Relaxed point defects in La2CrAlO6 (R-3)

Each is one defect in a periodic cell, named by the atoms that it adds and removes. Nearby atoms may have rearranged, and its site needn't be the most stable one. Unless it was free, the lattice is the bulk crystal's, which may come from another functional.

One interstitial H atom (Al2Cr2HLa4O12, net moment 1 μB), relaxed in r2SCAN+U with the lattice free:
21
Lattice="-2.7784 1.6454 4.4892 -8.3322 -1.5406 8.9428 5.5236 -3.1713 4.4268" pbc="T T T"
O -2.622 0.048 3.324
La 2.815 -1.651 5.596
La -2.836 -1.534 5.58
O -4.022 0.65 5.699
O -0.474 -1.514 5.897
Al -5.56 0.06 6.733
Al -0.195 0.003 6.818
La 0.074 -3.102 7.886
O -4.41 -0.884 7.863
O 1.137 -0.91 7.903
O -1.517 -0.141 8.024
Cr -2.726 -1.479 8.872
O -3.991 -2.76 9.848
O -1.137 -2.155 9.968
O -6.757 -2.141 9.981
H -4.26 -2.097 10.543
O -5.032 -1.576 11.821
O -1.568 -3.664 12.196
La -8.433 -1.407 12.346
Cr -2.814 -4.685 13.391
O -3.006 -3.072 14.557
